Relaxed structures: amorphous SiO2/HfO2 with an oxide layer of 50% P and 50% Sr

Each slab has the added oxide between SiO2 below and HfO2 above. Learned potentials melted, quenched and relaxed it. DFT then relaxed only its middle, for up to 12 steps.

A slab (Hf24O110P4Si24Sr4), relaxed in r2SCAN:
166
Lattice="10.5 0 0 0 10.5 0 0 0 30" pbc="T T F"
O 7.371 4.934 5.434
O 4.651 5.591 5.406
O 2.756 3.813 5.643
O 6.246 7.569 5.621
O 1.428 1.684 5.682
O 9.384 2.866 5.676
O 9.777 0.232 5.946
Si 6.162 5.963 5.923
O 4.251 1.66 6.108
Si 10.389 1.69 6.25
Si 3.29 5.213 6.225
O 2.093 6.323 6.237
O 6.211 10.37 6.247
Si 2.782 2.344 6.33
O 6.855 2.518 6.286
Si 8.045 3.649 6.263
O 8.3 8.687 6.394
O 0.492 8.458 6.584
Si 6.706 8.83 6.567
Si 5.757 1.38 6.721
Si 9.676 9.382 6.83
Si 1.117 7.121 7.276
O 6.214 5.723 7.529
O 8.59 4.231 7.703
O 3.717 4.89 7.755
O 10.267 6.33 7.762
O 10.495 1.789 7.882
O 2.528 2.356 7.949
O 6.161 8.542 8.064
O 5.701 1.542 8.334
O 9.468 9.701 8.4
Si 9.78 4.975 8.528
O 2.06 7.514 8.547
O 0.676 4.146 8.566
Si 5.046 5.304 8.561
Si 1.121 2.605 8.723
O 5.521 4.026 9.397
O 4.864 6.644 9.457
Si 6.063 2.529 9.575
Si 5.818 7.966 9.636
O 7.676 2.516 9.773
Si 10.03 9.91 9.875
O 9.102 5.151 9.953
Si 1.514 7.892 10
O 1.1 9.477 9.989
O 9.75 0.931 10.238
O 1.301 2.496 10.326
O 0.203 7.045 10.317
O 4.952 9.106 10.501
O 6.993 7.497 10.699
Si 8.649 1.873 10.892
O 5.433 2.063 11.009
O 9.258 9.085 11.009
Si 9.957 5.867 11.119
O 2.491 7.528 11.227
O 9.513 2.979 11.681
Si 0.684 3.205 11.691
O 0.616 4.865 11.697
O 7.662 1.036 11.871
Si 4.77 9.209 12.136
O 8.927 6.377 12.212
Si 6.164 1.415 12.295
Si 7.215 7.197 12.371
Si 9.495 8.993 12.593
O 5.272 0.154 12.726
Si 2.113 8.061 12.71
O 5.582 8.002 12.805
O 3.207 9.297 12.789
O 1.44 2.65 12.943
O 0.509 8.359 12.946
O 9.788 0.038 13.087
O 6.729 5.888 13.195
O 8.102 8.428 13.182
O 6.343 2.424 13.582
Sr 8.548 4.389 13.905
O 2.39 7.006 13.887
Sr 2.712 1.473 14.299
O 9.201 2.159 14.271
Sr 4.72 6.111 14.435
P 9.654 0.777 14.47
O 4.466 3.644 14.685
P 5.544 2.641 14.976
O 0.551 0.581 15.167
O 5.017 1.284 15.391
O 8.752 10.436 15.402
Hf 1.171 6.848 15.524
O 9.856 5.842 15.663
O 1.908 4.935 15.843
O 6.595 3.131 15.976
O 5.531 7.762 16.104
O 10.38 8.194 16.322
O 0 3.27 16.485
Sr 6.569 10.169 16.507
O 2.534 2.664 16.623
P 1.411 3.752 16.674
O 2.598 7.427 16.718
O 6.724 5.691 16.929
Hf 10.319 10.099 16.944
Hf 9.107 6.462 17.329
P 6.248 7.121 17.254
O 7.573 7.853 17.535
O 0.456 1.278 18.03
O 4.546 9.829 18.043
O 8.654 10.166 17.962
O 4.695 4.547 18.074
O 8.641 4.589 18.054
Hf 6.738 3.737 18.165
O 1.505 4.121 18.241
O 1.443 9.508 18.169
Hf 3.124 8.451 18.339
Hf 3.47 3.011 18.501
O 0.156 6.575 18.529
O 5.355 7.182 18.528
O 5.266 2.067 18.644
Hf 9.887 2.997 18.691
O 7.992 2.208 18.761
O 2.949 6.835 19.586
Hf 4.72 0.363 19.726
O 2.901 1.554 19.685
Hf 1.175 0.345 19.769
Hf 8.463 0.39 19.797
Hf 1.286 5.574 19.761
Hf 4.705 5.657 19.783
O 6.374 4.513 20.042
O 6.566 10.119 20.148
O 10.067 1.684 20.231
O 3.126 4.319 20.171
O 10.311 4.294 20.212
O 3.078 9.581 20.23
O 10.058 9.632 20.264
O 1.311 0.341 21.89
O 4.805 0.339 21.884
O 8.314 0.343 21.882
O 1.311 5.59 21.886
O 4.808 5.59 21.886
O 8.312 5.593 21.884
O 1.309 3.068 22.08
O 4.806 3.069 22.075
O 8.308 3.071 22.076
O 1.311 8.316 22.078
O 4.807 8.319 22.082
O 8.311 8.322 22.078
Hf 3.058 4.188 22.371
Hf 6.558 4.188 22.369
Hf 10.058 4.187 22.369
Hf 3.059 9.437 22.375
Hf 6.559 9.436 22.369
Hf 10.062 9.439 22.37
Hf 1.308 1.603 23.471
Hf 4.807 1.602 23.465
Hf 8.309 1.601 23.464
Hf 1.309 6.852 23.469
Hf 4.809 6.851 23.47
Hf 8.31 6.854 23.466
O 3.06 0.314 23.844
O 6.56 0.312 23.835
O 10.059 0.313 23.841
O 3.058 5.563 23.841
O 6.56 5.563 23.838
O 10.059 5.564 23.838
O 3.059 2.755 23.897
O 6.556 2.752 23.891
O 10.056 2.754 23.895
O 3.057 8.004 23.902
O 6.559 8.004 23.895
O 10.059 8.006 23.895

A slab (Hf24O110P4Si24Sr4), relaxed in r2SCAN:
166
Lattice="10.5 0 0 0 10.5 0 0 0 30" pbc="T T F"
O 0.847 8.879 5.249
O 0.932 1.259 5.465
O 0.265 6.257 5.576
O 2.784 7.264 5.592
Si 1.23 7.497 6.02
Si 0.783 10.255 6.101
O 1.045 3.868 6.17
O 8.918 4.305 6.238
O 5.348 8.243 6.202
O 4.71 5.647 6.329
Si 4.135 7.156 6.449
Si 10.377 4.962 6.483
Si 1.398 2.364 6.594
O 9.794 10.191 6.697
O 8.168 1.87 6.82
O 2.973 2.084 6.896
O 4.761 0.127 6.986
O 6.418 3.913 7.016
O 2.071 10.156 7.119
Si 7.937 3.423 7.193
O 7.31 9.97 7.202
Si 5.804 9.42 7.27
Si 8.584 0.428 7.444
Si 3.33 0.616 7.525
Si 5.347 4.935 7.645
O 1.03 7.616 7.649
O 0.608 2.029 7.975
O 10.328 5.417 8.045
O 3.703 7.353 8.007
O 4.253 4.157 8.554
O 5.888 6.121 8.667
O 8.192 3.64 8.767
Si 0.256 6.779 8.814
O 5.713 8.797 8.774
O 9.165 0.664 8.966
O 3.46 0.611 9.133
Si 4.938 7.411 9.064
Si 0.004 1.491 9.367
O 9.784 7.984 9.371
Si 4.1 3.546 10.048
O 5.31 2.449 10.111
O 1.104 6.261 10.113
O 1.071 0.622 10.173
O 10.078 2.721 10.318
Si 8.596 3.336 10.296
O 2.742 2.728 10.369
Si 2.636 1.058 10.467
O 4.462 7.317 10.591
Si 9.598 8.391 10.934
O 7.631 2.36 11.146
O 8.588 4.698 11.112
O 4.286 4.738 11.153
O 6.329 0.15 11.333
Si 6.148 1.76 11.284
O 8.624 7.213 11.421
O 8.829 9.725 11.403
Si 1.135 6.662 11.695
O 0.542 8.214 11.735
O 3.089 0.434 11.829
Si 4.174 6.232 11.766
Si 8.918 5.83 12.159
O 2.632 6.522 12.278
Si 7.446 9.924 12.259
O 0.015 5.798 12.542
O 5.359 2.209 12.634
O 6.909 8.533 12.871
O 5.242 6.525 12.953
O 7.798 5.868 13.341
O 7.768 0.422 13.49
Si 6.642 7.099 13.584
Sr 2.353 10.199 13.872
P 4.992 2.545 14.097
O 4.729 3.994 14.298
O 3.958 1.566 14.623
O 6.386 2.318 14.84
Si 7.44 1.047 14.954
O 0.757 1.284 15.149
O 8.787 1.989 15.249
O 6.761 7.18 15.166
Sr 6.676 4.792 15.685
O 2.27 8.32 15.706
O 6.962 0.011 16.012
P 10.079 1.612 16.061
O 2.689 4.863 16.498
Sr 2.575 2.367 16.557
Sr 8.198 8.641 16.567
O 9.667 0.385 16.889
O 10.433 2.873 16.88
O 0.126 7.512 16.885
O 4.842 6.293 17.004
P 1.475 8.319 16.968
O 4.847 3.746 17.107
P 3.963 5.058 17.212
O 1.311 9.769 17.463
O 1.991 7.63 18.32
O 6.708 8.606 18.633
O 1.302 1.717 18.736
O 9.205 5.155 18.714
O 4.001 1.546 18.766
O 6.499 1.622 18.818
O 1.199 5.019 18.828
O 3.838 5.075 18.812
O 6.445 5.095 18.825
Hf 10.492 0.047 18.896
O 4.224 8.697 18.871
O 9.505 8.659 18.87
O 9.252 1.695 18.977
Hf 0.084 6.727 18.978
Hf 0.013 3.365 19.078
Hf 5.414 6.959 19.072
Hf 5.371 3.285 19.179
Hf 5.385 10.376 19.174
O 1.578 10.17 20.224
Hf 2.649 1.548 20.291
Hf 7.918 5.135 20.311
Hf 2.75 8.507 20.265
Hf 8.053 8.618 20.321
Hf 7.893 1.617 20.384
Hf 2.512 5.074 20.399
O 6.817 6.926 20.537
O 1.506 3.302 20.613
O 6.799 3.371 20.63
O 1.478 6.887 20.578
O 6.799 10.308 20.581
O 4.051 3.348 20.74
O 4.094 6.819 20.703
O 9.33 6.838 20.724
O 9.318 3.466 20.775
O 4.094 10.393 20.783
O 9.334 10.38 20.765
O 2.94 1.617 22.438
O 8.187 1.615 22.434
O 2.935 5.109 22.44
O 8.184 5.109 22.442
O 2.938 8.608 22.441
O 8.187 8.606 22.44
O 0.213 1.611 22.635
O 5.464 1.61 22.63
O 0.21 5.111 22.643
O 5.462 5.109 22.637
O 0.213 8.608 22.638
O 5.463 8.609 22.635
Hf 4.347 3.359 22.923
Hf 9.598 3.36 22.927
Hf 4.348 6.857 22.924
Hf 9.598 6.859 22.93
Hf 4.351 10.36 22.924
Hf 9.601 10.36 22.922
Hf 1.685 1.611 24.022
Hf 6.935 1.611 24.019
Hf 1.684 5.109 24.027
Hf 6.933 5.108 24.025
Hf 1.684 8.608 24.025
Hf 6.933 8.608 24.023
O 2.976 3.359 24.396
O 5.785 3.358 24.448
O 8.226 3.359 24.399
O 2.975 6.859 24.395
O 8.225 6.86 24.4
O 0.538 10.361 24.448
O 2.978 10.362 24.394
O 5.788 10.362 24.448
O 8.227 10.362 24.389
O 0.535 3.358 24.454
O 0.535 6.862 24.458
O 5.785 6.86 24.451
